Relaxed structures from a DFT study of iPrOH adsorbed on fluorinated rutile TiO2(110), with 5.2 terminal F and 5.2 bridging F per nm²

They can include metastable forms and reference structures, such as a clean host or a free molecule. Learned potentials proposed many of the starting structures, and made any amorphous part.

A slab (C3F12H20O73Ti36), relaxed in r2SCAN+rVV10 with the first 54 atoms held:
144
Lattice="10.9719 0 0 3.3121 10.4601 0 0 0 32" pbc="T T F"
H 0.694 0.504 5
H 3.074 2.247 5
H 5.455 3.991 5
H 7.835 5.734 5
H 10.216 7.477 5
H 12.597 9.221 5
H 6.2 1.511 5.433
O 2.484 1.582 5.391
O 4.865 3.325 5.391
H 8.581 3.255 5.433
H 10.962 4.998 5.433
O 7.245 5.068 5.391
H 2.371 6.741 5.433
O 9.626 6.812 5.391
H 4.751 8.485 5.433
O 12.007 8.555 5.391
H 7.132 10.228 5.433
O 3.415 10.299 5.391
O 6.676 0.872 6.001
O 9.057 2.615 6.001
O 11.438 4.358 6.001
O 2.846 6.102 6.001
O 5.227 7.845 6.001
O 7.608 9.588 6.001
Ti 0 0 7.27
Ti 5.486 0 7.27
O 9.032 0.152 7.27
O 4.321 1.591 7.27
Ti 2.381 1.743 7.27
Ti 7.867 1.743 7.27
O 11.413 1.895 7.27
O 6.701 3.335 7.27
Ti 4.761 3.487 7.27
Ti 10.247 3.487 7.27
O 2.821 3.639 7.27
O 9.082 5.078 7.27
Ti 1.656 5.23 7.27
Ti 7.142 5.23 7.27
O 5.202 5.382 7.27
O 11.463 6.821 7.27
Ti 4.037 6.973 7.27
Ti 9.523 6.973 7.27
O 7.583 7.125 7.27
O 2.871 8.565 7.27
Ti 6.417 8.717 7.27
Ti 11.903 8.717 7.27
O 9.963 8.869 7.27
O 5.252 10.308 7.27
O 6.676 0.872 8.538
O 9.057 2.615 8.538
O 11.438 4.358 8.538
O 2.846 6.102 8.538
O 5.227 7.845 8.538
O 7.608 9.588 8.538
O 2.406 1.728 9.282
O 4.789 3.473 9.284
O 7.167 5.219 9.279
O 9.545 6.966 9.278
O 11.922 8.709 9.277
O 3.341 10.447 9.281
O 8.621 0.725 10.544
O 4.763 1 10.546
O 11.007 2.466 10.511
Ti 3.57 2.598 10.543
Ti 9.071 2.607 10.478
O 2.413 4.208 10.521
Ti 11.445 4.342 10.502
O 9.527 4.492 10.53
O 4.791 5.948 10.51
Ti 2.868 6.086 10.502
Ti 8.317 6.076 10.543
O 11.904 6.229 10.54
O 7.173 7.701 10.547
Ti 5.231 7.836 10.475
Ti 10.737 7.819 10.538
O 3.307 7.971 10.527
O 9.557 9.437 10.524
Ti 1.197 0.848 10.58
Ti 6.677 0.847 10.561
O 7.143 2.741 10.57
Ti 5.952 4.329 10.596
Ti 7.642 9.582 10.557
Ti 13.106 9.579 10.568
O 5.699 9.716 10.574
O 0.003 0.002 11.807
O 2.404 1.742 11.818
O 4.773 3.477 11.822
O 7.159 5.235 11.805
O 9.546 6.971 11.814
O 11.923 8.702 11.808
O 9.133 2.631 12.486
O 11.465 4.322 12.515
O 2.882 6.073 12.514
O 5.193 7.782 12.477
O 6.664 0.808 12.568
O 7.699 9.597 12.568
Ti 6.481 8.649 13.53
Ti 7.918 1.674 13.555
O 6.756 3.333 13.715
Ti 1.742 5.122 13.668
O 11.503 6.771 13.75
O 7.584 7.13 13.736
O 5.257 10.264 13.701
O 9.038 0.153 13.764
O 11.418 1.904 13.796
Ti 10.326 3.384 13.758
O 2.841 3.626 13.773
O 9.127 5.042 13.798
O 5.205 5.393 13.795
Ti 9.597 6.848 13.785
Ti 4.112 6.886 13.757
O 2.916 8.522 13.781
O 9.967 8.899 13.777
O 4.383 1.525 13.874
Ti 2.475 1.638 13.871
Ti 4.848 3.381 13.884
Ti 7.179 5.198 13.905
Ti 12.007 8.638 13.852
Ti 3.356 10.412 13.905
Ti 8.921 10.301 14.157
F 6.784 1.132 15.023
F 9.076 2.607 14.985
F 11.478 4.35 15.019
F 2.851 6.074 15.018
F 5.249 7.838 14.973
F 7.338 9.553 15.016
F 2.36 1.699 15.637
F 4.811 3.522 15.645
F 9.524 7.056 15.602
F 11.932 8.656 15.624
F 7.163 5.234 15.664
F 3.341 10.44 15.663
H 9.607 8.677 16.104
O 9.435 9.64 16.166
H 4.526 1.278 16.715
H 7.75 9.333 17.333
C 8.697 9.875 17.411
C 5.133 0.895 17.536
H 6.072 1.449 17.568
H 9.733 8.237 18.372
H 4.582 1.087 18.456
C 9.54 9.299 18.53
H 10.494 9.824 18.594
H 9.009 9.41 19.476

A slab (C3F12H20O73Ti36), relaxed in r2SCAN+rVV10 with the first 54 atoms held:
144
Lattice="10.9719 0 0 3.3121 10.4601 0 0 0 32" pbc="T T F"
H 0.694 0.504 5
H 3.074 2.247 5
H 5.455 3.991 5
H 7.835 5.734 5
H 10.216 7.477 5
H 12.597 9.221 5
H 6.2 1.511 5.433
O 2.484 1.582 5.391
O 4.865 3.325 5.391
H 8.581 3.255 5.433
H 10.962 4.998 5.433
O 7.245 5.068 5.391
H 2.371 6.741 5.433
O 9.626 6.812 5.391
H 4.751 8.485 5.433
O 12.007 8.555 5.391
H 7.132 10.228 5.433
O 3.415 10.299 5.391
O 6.676 0.872 6.001
O 9.057 2.615 6.001
O 11.438 4.358 6.001
O 2.846 6.102 6.001
O 5.227 7.845 6.001
O 7.608 9.588 6.001
Ti 0 0 7.27
Ti 5.486 0 7.27
O 9.032 0.152 7.27
O 4.321 1.591 7.27
Ti 2.381 1.743 7.27
Ti 7.867 1.743 7.27
O 11.413 1.895 7.27
O 6.701 3.335 7.27
Ti 4.761 3.487 7.27
Ti 10.247 3.487 7.27
O 2.821 3.639 7.27
O 9.082 5.078 7.27
Ti 1.656 5.23 7.27
Ti 7.142 5.23 7.27
O 5.202 5.382 7.27
O 11.463 6.821 7.27
Ti 4.037 6.973 7.27
Ti 9.523 6.973 7.27
O 7.583 7.125 7.27
O 2.871 8.565 7.27
Ti 6.417 8.717 7.27
Ti 11.903 8.717 7.27
O 9.963 8.869 7.27
O 5.252 10.308 7.27
O 6.676 0.872 8.538
O 9.057 2.615 8.538
O 11.438 4.358 8.538
O 2.846 6.102 8.538
O 5.227 7.845 8.538
O 7.608 9.588 8.538
O 2.407 1.729 9.285
O 4.787 3.475 9.28
O 7.162 5.225 9.277
O 9.543 6.968 9.279
O 11.926 8.704 9.282
O 3.338 10.446 9.282
O 8.628 0.723 10.511
Ti 1.179 0.85 10.537
Ti 6.684 0.867 10.475
O 11.004 2.464 10.523
Ti 9.064 2.592 10.502
O 7.147 2.75 10.526
O 2.408 4.204 10.511
Ti 11.45 4.347 10.504
O 9.524 4.487 10.539
Ti 2.849 6.084 10.474
O 11.895 6.227 10.527
O 7.173 7.692 10.523
Ti 10.717 7.834 10.538
O 9.552 9.443 10.549
O 5.692 9.715 10.542
O 4.762 0.997 10.571
Ti 3.559 2.578 10.598
Ti 5.928 4.325 10.55
O 4.789 5.955 10.552
Ti 8.329 6.057 10.551
Ti 5.253 7.841 10.557
O 3.314 7.97 10.571
Ti 7.604 9.557 10.561
Ti 13.094 9.559 10.602
O 2.393 1.73 11.823
O 4.774 3.491 11.809
O 7.17 5.221 11.811
O 9.536 6.963 11.816
O 11.913 8.709 11.808
O 3.335 10.455 11.821
O 6.761 0.903 12.476
O 9.085 2.587 12.516
O 11.471 4.333 12.519
O 2.802 6.037 12.481
O 5.305 7.856 12.565
O 7.582 9.522 12.558
Ti 4.088 6.91 13.523
Ti 8.852 10.387 13.522
O 4.375 1.583 13.717
Ti 10.332 3.379 13.67
O 5.205 5.389 13.743
O 2.873 8.52 13.71
O 9.982 8.885 13.723
O 9.04 0.166 13.798
Ti 7.937 1.652 13.761
O 11.432 1.882 13.78
O 6.743 3.298 13.791
O 2.819 3.644 13.8
O 9.128 5.043 13.767
Ti 1.735 5.129 13.768
Ti 7.196 5.129 13.837
O 11.49 6.777 13.816
Ti 9.622 6.886 13.802
O 7.562 7.154 13.772
Ti 2.466 1.63 13.894
Ti 4.809 3.444 13.9
Ti 11.933 8.678 13.908
O 5.314 10.236 13.882
Ti 3.399 10.355 13.882
Ti 6.525 8.559 14.172
F 6.692 0.861 14.972
F 9.093 2.615 15.021
F 11.443 4.325 15.026
F 2.868 6.093 14.976
F 4.96 7.801 15.013
F 7.767 9.811 15.005
F 7.165 5.245 15.615
F 9.425 7.059 15.607
F 14.265 10.411 15.647
F 2.438 1.756 15.654
F 4.777 3.497 15.66
F 11.916 8.714 15.666
H 7.881 7.606 16.21
O 6.99 8.013 16.227
H 5.602 6.65 16.954
H 4.703 8.996 17.155
C 6.219 7.46 17.349
H 7.834 6.13 17.894
C 5.369 8.576 17.907
C 7.217 6.909 18.344
H 6.002 9.375 18.299
H 7.857 7.706 18.727
H 4.753 8.189 18.72
H 6.676 6.467 19.183

A slab (C3F12H20O73Ti36), relaxed in r2SCAN+rVV10 with the first 54 atoms held:
144
Lattice="10.9719 0 0 3.3121 10.4601 0 0 0 32" pbc="T T F"
H 0.694 0.504 5
H 3.074 2.247 5
H 5.455 3.991 5
H 7.835 5.734 5
H 10.216 7.477 5
H 12.597 9.221 5
H 6.2 1.511 5.433
O 2.484 1.582 5.391
O 4.865 3.325 5.391
H 8.581 3.255 5.433
H 10.962 4.998 5.433
O 7.245 5.068 5.391
H 2.371 6.741 5.433
O 9.626 6.812 5.391
H 4.751 8.485 5.433
O 12.007 8.555 5.391
H 7.132 10.228 5.433
O 3.415 10.299 5.391
O 6.676 0.872 6.001
O 9.057 2.615 6.001
O 11.438 4.358 6.001
O 2.846 6.102 6.001
O 5.227 7.845 6.001
O 7.608 9.588 6.001
Ti 0 0 7.27
Ti 5.486 0 7.27
O 9.032 0.152 7.27
O 4.321 1.591 7.27
Ti 2.381 1.743 7.27
Ti 7.867 1.743 7.27
O 11.413 1.895 7.27
O 6.701 3.335 7.27
Ti 4.761 3.487 7.27
Ti 10.247 3.487 7.27
O 2.821 3.639 7.27
O 9.082 5.078 7.27
Ti 1.656 5.23 7.27
Ti 7.142 5.23 7.27
O 5.202 5.382 7.27
O 11.463 6.821 7.27
Ti 4.037 6.973 7.27
Ti 9.523 6.973 7.27
O 7.583 7.125 7.27
O 2.871 8.565 7.27
Ti 6.417 8.717 7.27
Ti 11.903 8.717 7.27
O 9.963 8.869 7.27
O 5.252 10.308 7.27
O 6.676 0.872 8.538
O 9.057 2.615 8.538
O 11.438 4.358 8.538
O 2.846 6.102 8.538
O 5.227 7.845 8.538
O 7.608 9.588 8.538
O 2.403 1.737 9.277
O 4.783 3.479 9.277
O 7.166 5.215 9.281
O 9.55 6.958 9.282
O 11.932 8.701 9.283
O 3.339 10.444 9.28
O 8.621 0.718 10.51
Ti 6.69 0.86 10.502
O 4.765 0.998 10.541
O 11.002 2.468 10.543
Ti 9.063 2.597 10.478
O 7.137 2.74 10.532
O 2.413 4.203 10.523
Ti 5.96 4.349 10.529
O 4.789 5.954 10.545
O 11.903 6.227 10.547
O 7.179 7.695 10.508
Ti 5.235 7.841 10.475
Ti 10.708 7.823 10.537
O 9.556 9.437 10.52
Ti 7.62 9.562 10.501
O 5.698 9.72 10.528
Ti 1.175 0.841 10.557
Ti 3.568 2.567 10.554
Ti 11.463 4.35 10.554
O 9.526 4.484 10.572
Ti 2.845 6.067 10.554
Ti 8.338 6.075 10.606
O 3.313 7.968 10.577
Ti 13.089 9.557 10.591
O 0.01 0.013 11.809
O 2.409 1.727 11.809
O 4.778 3.475 11.814
O 7.145 5.229 11.806
O 9.543 6.971 11.819
O 11.913 8.709 11.819
O 6.717 0.839 12.519
O 9.031 2.549 12.488
O 5.317 7.865 12.477
O 7.642 9.552 12.517
O 11.518 4.352 12.567
O 2.826 6.021 12.562
Ti 4.097 6.898 13.528
Ti 10.306 3.422 13.554
O 9.074 5.032 13.698
O 5.214 5.395 13.73
O 2.931 8.557 13.694
Ti 8.889 10.349 13.674
O 9.035 0.155 13.809
O 4.376 1.547 13.76
Ti 7.952 1.641 13.762
O 11.427 1.905 13.771
O 6.737 3.288 13.804
Ti 4.872 3.386 13.788
O 2.813 3.645 13.752
O 11.525 6.752 13.847
O 7.595 7.139 13.809
Ti 6.492 8.626 13.758
O 9.986 8.851 13.79
O 5.295 10.261 13.779
Ti 2.441 1.632 13.86
Ti 7.175 5.194 13.904
Ti 9.616 6.862 13.886
Ti 11.992 8.597 13.88
Ti 3.361 10.411 13.9
Ti 1.781 5.061 14.124
F 6.686 0.839 15.025
F 9.075 2.606 14.986
F 11.143 4.381 15.012
F 2.968 6.357 15.002
F 5.239 7.828 14.974
F 7.643 9.587 15.021
F 2.445 1.697 15.628
F 4.681 3.561 15.599
F 11.988 8.689 15.647
F 7.149 5.22 15.664
F 9.538 6.898 15.652
F 3.341 10.433 15.66
O 2.219 4.386 16.099
H 3.15 4.085 16.162
H 12.222 5.998 16.925
C 1.819 5.139 17.297
H 3.678 6.245 17.4
H 11.036 3.91 17.548
C 3.059 5.605 18.027
C 11.9 4.238 18.123
H 3.651 4.747 18.354
H 1.482 3.359 18.455
H 2.768 6.17 18.913
H 11.546 4.781 19.002

A slab (C3F12H20O73Ti36), relaxed in r2SCAN+rVV10 with the first 54 atoms held:
144
Lattice="10.9719 0 0 3.3121 10.4601 0 0 0 32" pbc="T T F"
H 0.694 0.504 5
H 3.074 2.247 5
H 5.455 3.991 5
H 7.835 5.734 5
H 10.216 7.477 5
H 12.597 9.221 5
H 6.2 1.511 5.433
O 2.484 1.582 5.391
O 4.865 3.325 5.391
H 8.581 3.255 5.433
H 10.962 4.998 5.433
O 7.245 5.068 5.391
H 2.371 6.741 5.433
O 9.626 6.812 5.391
H 4.751 8.485 5.433
O 12.007 8.555 5.391
H 7.132 10.228 5.433
O 3.415 10.299 5.391
O 6.676 0.872 6.001
O 9.057 2.615 6.001
O 11.438 4.358 6.001
O 2.846 6.102 6.001
O 5.227 7.845 6.001
O 7.608 9.588 6.001
Ti 0 0 7.27
Ti 5.486 0 7.27
O 9.032 0.152 7.27
O 4.321 1.591 7.27
Ti 2.381 1.743 7.27
Ti 7.867 1.743 7.27
O 11.413 1.895 7.27
O 6.701 3.335 7.27
Ti 4.761 3.487 7.27
Ti 10.247 3.487 7.27
O 2.821 3.639 7.27
O 9.082 5.078 7.27
Ti 1.656 5.23 7.27
Ti 7.142 5.23 7.27
O 5.202 5.382 7.27
O 11.463 6.821 7.27
Ti 4.037 6.973 7.27
Ti 9.523 6.973 7.27
O 7.583 7.125 7.27
O 2.871 8.565 7.27
Ti 6.417 8.717 7.27
Ti 11.903 8.717 7.27
O 9.963 8.869 7.27
O 5.252 10.308 7.27
O 6.676 0.872 8.538
O 9.057 2.615 8.538
O 11.438 4.358 8.538
O 2.846 6.102 8.538
O 5.227 7.845 8.538
O 7.608 9.588 8.538
O 2.402 1.735 9.278
O 4.779 3.478 9.277
O 7.171 5.216 9.281
O 9.548 6.957 9.281
O 11.931 8.702 9.285
O 3.338 10.448 9.28
O 8.621 0.717 10.509
Ti 1.174 0.844 10.541
Ti 6.697 0.854 10.502
O 4.762 0.997 10.541
O 11.003 2.469 10.548
Ti 3.594 2.587 10.539
Ti 9.06 2.605 10.475
O 7.136 2.74 10.527
O 2.416 4.206 10.523
O 4.79 5.954 10.544
O 11.905 6.229 10.546
O 7.177 7.695 10.51
Ti 5.24 7.835 10.477
Ti 10.711 7.827 10.543
O 9.555 9.436 10.52
Ti 7.614 9.57 10.502
O 5.697 9.721 10.531
Ti 5.961 4.347 10.569
Ti 11.472 4.35 10.558
O 9.528 4.485 10.575
Ti 2.846 6.075 10.561
Ti 8.338 6.076 10.578
O 3.313 7.969 10.571
Ti 13.093 9.557 10.598
O 0.016 0.004 11.806
O 2.403 1.739 11.814
O 4.779 3.471 11.808
O 7.143 5.231 11.806
O 9.546 6.971 11.817
O 11.915 8.705 11.823
O 6.714 0.839 12.514
O 9.023 2.547 12.476
O 5.305 7.859 12.485
O 7.636 9.55 12.515
O 11.532 4.365 12.566
O 2.834 6.034 12.57
Ti 10.314 3.416 13.525
Ti 4.089 6.902 13.551
O 4.362 1.54 13.748
O 11.416 1.897 13.737
O 9.086 5.03 13.694
O 2.927 8.56 13.716
Ti 8.886 10.35 13.668
O 9.034 0.159 13.799
Ti 2.454 1.613 13.784
Ti 7.942 1.654 13.757
O 6.746 3.289 13.779
O 2.822 3.666 13.784
O 5.208 5.38 13.764
O 7.588 7.131 13.794
Ti 6.498 8.611 13.759
O 9.984 8.854 13.775
O 5.297 10.268 13.795
Ti 4.864 3.405 13.856
Ti 7.185 5.179 13.902
O 11.526 6.752 13.875
Ti 9.619 6.863 13.866
Ti 11.989 8.609 13.888
Ti 3.349 10.425 13.905
Ti 1.782 5.071 14.167
F 6.68 0.843 15.018
F 9.08 2.607 14.972
F 11.162 4.326 15.008
F 2.959 6.357 15.025
F 5.246 7.834 14.983
F 7.648 9.579 15.019
F 2.388 1.812 15.601
F 4.796 3.423 15.626
F 9.496 6.923 15.633
F 11.955 8.745 15.649
F 0.024 0.004 15.665
F 7.177 5.204 15.661
H 2.425 3.431 16.124
O 2.285 4.399 16.171
H 11.482 6.349 16.805
H 10.695 3.955 17.337
H 13.115 6.84 17.302
C 1.746 4.721 17.502
C 12.289 6.165 17.517
H 0.939 2.719 17.712
C 11.614 3.755 17.887
H 2.606 4.58 18.164
H 11.9 6.407 18.508
H 11.406 3.868 18.952
